Relaxed surfaces of AlNi7Cu4 (Pmmm)

Miller indices refer to the conventional cell with roughly a = 3.5 Å, b = 5.0 Å, c = 7.5 Å. A slab's termination, or an adsorbate's site, needn't be the most stable one. Unless it was free, the lattice is the bulk crystal's, which may come from another functional.

A (103) slab (4 Al, 16 Cu and 28 Ni atoms, net moment 9.1 μB), relaxed in RPBE:
48
Lattice="5.0924 0 0 0 13.2467 0 0 0 20.4144" pbc="T T F"
Cu 2.546 1.414 7.028
Cu 1.262 3.677 7.048
Cu 3.83 3.677 7.048
Ni 0 1.432 7.13
Cu 2.546 5.909 7.07
Al 0 10.272 7.079
Ni 1.257 12.466 7.128
Ni 3.835 12.466 7.128
Ni 0 5.929 7.159
Ni 1.269 8.091 7.169
Ni 3.824 8.091 7.169
Ni 2.546 10.277 7.165
Ni 0 2.927 9.126
Cu 2.546 2.948 9.133
Ni 0 11.75 9.147
Cu 1.266 0.723 9.163
Cu 3.826 0.723 9.163
Ni 1.279 5.16 9.158
Ni 3.813 5.16 9.158
Ni 2.546 7.344 9.189
Al 0 7.354 9.223
Ni 1.261 9.547 9.188
Ni 3.832 9.547 9.188
Cu 2.546 11.752 9.173
Cu 2.546 0.001 11.241
Ni 1.261 2.206 11.226
Ni 3.832 2.206 11.226
Al 0 4.399 11.192
Ni 2.546 4.409 11.225
Ni 0 0.003 11.267
Ni 1.279 6.593 11.256
Ni 3.813 6.593 11.256
Ni 0 8.826 11.289
Cu 2.546 8.805 11.281
Cu 1.266 11.03 11.252
Cu 3.826 11.03 11.252
Ni 2.546 1.476 13.249
Ni 1.269 3.662 13.245
Ni 3.824 3.662 13.245
Al 0 1.481 13.335
Ni 0 5.824 13.255
Cu 2.546 5.844 13.344
Ni 0 10.321 13.284
Ni 1.257 12.534 13.287
Ni 3.835 12.534 13.287
Cu 1.262 8.076 13.367
Cu 3.83 8.076 13.367
Cu 2.546 10.339 13.386

A (103) slab with H added as an adsorbate (4 Al, 16 Cu, 1 H and 28 Ni atoms, net moment 9.2 μB), relaxed in RPBE with the first 24 atoms held:
49
Lattice="5.0924 0 0 0 13.2467 0 0 0 20.4144" pbc="T T F"
Cu 2.546 1.414 5.778
Cu 1.262 3.677 5.798
Cu 3.83 3.677 5.798
Cu 2.546 5.909 5.82
Al 0 10.272 5.829
Ni 0 1.432 5.88
Ni 0 5.929 5.909
Ni 1.269 8.091 5.919
Ni 3.824 8.091 5.919
Ni 2.546 10.277 5.915
Ni 1.257 12.466 5.878
Ni 3.835 12.466 5.878
Cu 1.266 0.723 7.913
Cu 3.826 0.723 7.913
Ni 0 2.927 7.876
Cu 2.546 2.948 7.883
Ni 1.279 5.16 7.908
Ni 3.813 5.16 7.908
Ni 2.546 7.344 7.939
Ni 1.261 9.547 7.938
Ni 3.832 9.547 7.938
Ni 0 11.75 7.897
Cu 2.546 11.752 7.923
Al 0 7.354 7.973
Al 0 4.399 9.94
Ni 0 0 10.012
Cu 2.546 0.005 9.995
Ni 1.263 2.209 9.974
Ni 3.829 2.209 9.974
Ni 2.546 4.409 9.973
Ni 1.278 6.593 10.007
Ni 3.814 6.593 10.007
Ni 0 8.826 10.039
Cu 2.546 8.807 10.033
Cu 1.267 11.035 10.005
Cu 3.825 11.035 10.005
Ni 2.546 1.467 12.045
Ni 1.273 3.658 11.988
Ni 3.82 3.658 11.988
Ni 0 5.819 12.006
Ni 0 10.318 12.022
Al 0 1.471 12.063
Cu 2.546 5.841 12.096
Cu 1.261 8.069 12.12
Cu 3.831 8.069 12.12
Cu 2.546 10.313 12.138
Ni 1.256 12.517 12.074
Ni 3.837 12.517 12.074
H 2.546 13.228 12.928

A (103) slab with H added as an adsorbate (4 Al, 16 Cu, 1 H and 28 Ni atoms, net moment 9.2 μB), relaxed in RPBE with the first 24 atoms held:
49
Lattice="5.0924 0 0 0 13.2467 0 0 0 20.4144" pbc="T T F"
Cu 2.546 1.414 5.778
Cu 1.262 3.677 5.798
Cu 3.83 3.677 5.798
Cu 2.546 5.909 5.82
Al 0 10.272 5.829
Ni 0 1.432 5.88
Ni 0 5.929 5.909
Ni 1.269 8.091 5.919
Ni 3.824 8.091 5.919
Ni 2.546 10.277 5.915
Ni 1.257 12.466 5.878
Ni 3.835 12.466 5.878
Cu 1.266 0.723 7.913
Cu 3.826 0.723 7.913
Ni 0 2.927 7.876
Cu 2.546 2.948 7.883
Ni 1.279 5.16 7.908
Ni 3.813 5.16 7.908
Ni 2.546 7.344 7.939
Ni 1.261 9.547 7.938
Ni 3.832 9.547 7.938
Ni 0 11.75 7.897
Cu 2.546 11.752 7.923
Al 0 7.354 7.973
Al 0 4.401 9.941
Ni 0 0.012 10.01
Cu 2.546 -0.001 10.009
Ni 1.261 2.209 9.973
Ni 3.831 2.209 9.973
Ni 2.546 4.412 9.975
Ni 1.279 6.595 10.006
Ni 3.813 6.595 10.006
Ni 0 8.831 10.031
Cu 2.546 8.81 10.032
Cu 1.265 11.037 10.007
Cu 3.828 11.037 10.007
Ni 2.546 1.489 11.994
Ni 1.269 3.67 11.994
Ni 3.824 3.67 11.994
Ni 0 5.829 12.005
Al 0 1.492 12.077
Cu 2.546 5.848 12.097
Cu 1.262 8.074 12.113
Cu 3.831 8.074 12.113
Ni 0 10.303 12.052
Cu 2.546 10.328 12.131
Ni 1.267 12.549 12.07
Ni 3.825 12.549 12.07
H 0 11.763 12.909

A (103) slab with OH added as an adsorbate (4 Al, 16 Cu, 1 H, 28 Ni and 1 O atoms, net moment 10.1 μB), relaxed in RPBE with the first 24 atoms held:
50
Lattice="5.0924 0 0 0 13.2467 0 0 0 20.4144" pbc="T T F"
Cu 2.546 1.414 5.778
Cu 1.262 3.677 5.798
Cu 3.83 3.677 5.798
Cu 2.546 5.909 5.82
Al 0 10.272 5.829
Ni 0 1.432 5.88
Ni 0 5.929 5.909
Ni 1.269 8.091 5.919
Ni 3.824 8.091 5.919
Ni 2.546 10.277 5.915
Ni 1.257 12.466 5.878
Ni 3.835 12.466 5.878
Cu 1.266 0.723 7.913
Cu 3.826 0.723 7.913
Ni 0 2.927 7.876
Cu 2.546 2.948 7.883
Ni 1.279 5.16 7.908
Ni 3.813 5.16 7.908
Ni 2.546 7.344 7.939
Ni 1.261 9.547 7.938
Ni 3.832 9.547 7.938
Ni 0 11.75 7.897
Cu 2.546 11.752 7.923
Al 0 7.354 7.973
Al 0 4.406 9.948
Ni 0 0.001 10.023
Ni 1.247 2.209 9.994
Ni 3.845 2.209 9.994
Ni 2.546 4.412 10.013
Ni 1.281 6.603 9.996
Ni 3.812 6.603 9.996
Ni 0 8.83 10.039
Cu 2.546 8.81 10.029
Cu 1.266 11.026 9.998
Cu 3.827 11.026 9.998
Cu 2.546 13.236 9.969
Ni 2.546 1.44 11.933
Ni 1.308 3.727 12.008
Ni 3.784 3.727 12.008
Ni 0 5.903 11.984
Ni 0 10.336 12.036
Ni 1.267 12.524 12.033
Ni 3.826 12.524 12.033
Cu 2.546 5.914 12.101
Cu 1.263 8.111 12.124
Cu 3.83 8.111 12.124
Cu 2.546 10.346 12.144
Al 0 1.412 12.159
O 0 2.805 13.411
H 0 2.876 14.379

A (103) slab with OH added as an adsorbate (4 Al, 16 Cu, 1 H, 28 Ni and 1 O atoms, net moment 10.1 μB), relaxed in RPBE with the first 24 atoms held:
50
Lattice="5.0924 0 0 0 13.2467 0 0 0 20.4144" pbc="T T F"
Cu 2.546 1.414 5.778
Cu 1.262 3.677 5.798
Cu 3.83 3.677 5.798
Cu 2.546 5.909 5.82
Al 0 10.272 5.829
Ni 0 1.432 5.88
Ni 0 5.929 5.909
Ni 1.269 8.091 5.919
Ni 3.824 8.091 5.919
Ni 2.546 10.277 5.915
Ni 1.257 12.466 5.878
Ni 3.835 12.466 5.878
Cu 1.266 0.723 7.913
Cu 3.826 0.723 7.913
Ni 0 2.927 7.876
Cu 2.546 2.948 7.883
Ni 1.279 5.16 7.908
Ni 3.813 5.16 7.908
Ni 2.546 7.344 7.939
Ni 1.261 9.547 7.938
Ni 3.832 9.547 7.938
Ni 0 11.75 7.897
Cu 2.546 11.752 7.923
Al 0 7.354 7.973
Al 0.002 4.403 9.92
Cu 2.547 0.017 10.001
Ni 5.089 0.023 10.049
Ni 1.275 2.191 10.026
Ni 3.851 2.2 10.014
Ni 2.544 4.413 9.951
Ni 1.276 6.596 9.999
Ni 3.809 6.596 10.001
Cu 2.541 8.803 10.028
Ni 5.089 8.82 10.032
Cu 1.262 11.031 9.993
Cu 3.821 11.021 9.982
Ni 3.798 3.749 11.938
Ni 1.248 3.705 11.969
Ni 5.087 5.853 11.998
Ni 5.085 10.307 12.026
Ni 3.807 12.432 11.989
Ni 1.253 12.494 12.021
Ni 2.511 1.495 12.077
Cu 2.53 5.876 12.093
Cu 1.251 8.08 12.119
Cu 3.823 8.078 12.119
Cu 2.53 10.303 12.14
Al 0.032 1.472 12.209
O 3.942 1.476 13.632
H 3.905 0.745 14.273

A (103) slab with OH added as an adsorbate (4 Al, 16 Cu, 1 H, 28 Ni and 1 O atoms, net moment 10.1 μB), relaxed in RPBE with the first 24 atoms held:
50
Lattice="5.0924 0 0 0 13.2467 0 0 0 20.4144" pbc="T T F"
Cu 2.546 1.414 5.778
Cu 1.262 3.677 5.798
Cu 3.83 3.677 5.798
Cu 2.546 5.909 5.82
Al 0 10.272 5.829
Ni 0 1.432 5.88
Ni 0 5.929 5.909
Ni 1.269 8.091 5.919
Ni 3.824 8.091 5.919
Ni 2.546 10.277 5.915
Ni 1.257 12.466 5.878
Ni 3.835 12.466 5.878
Cu 1.266 0.723 7.913
Cu 3.826 0.723 7.913
Ni 0 2.927 7.876
Cu 2.546 2.948 7.883
Ni 1.279 5.16 7.908
Ni 3.813 5.16 7.908
Ni 2.546 7.344 7.939
Ni 1.261 9.547 7.938
Ni 3.832 9.547 7.938
Ni 0 11.75 7.897
Cu 2.546 11.752 7.923
Al 0 7.354 7.973
Al 5.087 4.404 9.933
Cu 2.542 0.013 9.997
Ni 5.083 0.008 10.033
Ni 1.265 2.199 10
Ni 3.848 2.203 10.001
Ni 2.566 4.422 9.972
Ni 1.278 6.599 9.997
Ni 3.812 6.605 10
Cu 2.543 8.807 10.03
Ni 5.091 8.826 10.035
Cu 1.264 11.029 9.995
Cu 3.822 11.024 9.988
Ni 1.264 3.732 11.942
Ni 2.504 1.482 12.036
Ni 3.783 3.727 12.008
Ni 5.085 5.865 11.993
Ni 5.09 10.321 12.031
Ni 1.261 12.498 12.032
Ni 3.818 12.476 12.007
Al 0.067 1.431 12.148
Cu 2.537 5.892 12.098
Cu 1.254 8.089 12.12
Cu 3.826 8.093 12.121
Cu 2.54 10.32 12.142
O 4.034 2.117 13.454
H 4.037 2.106 14.425
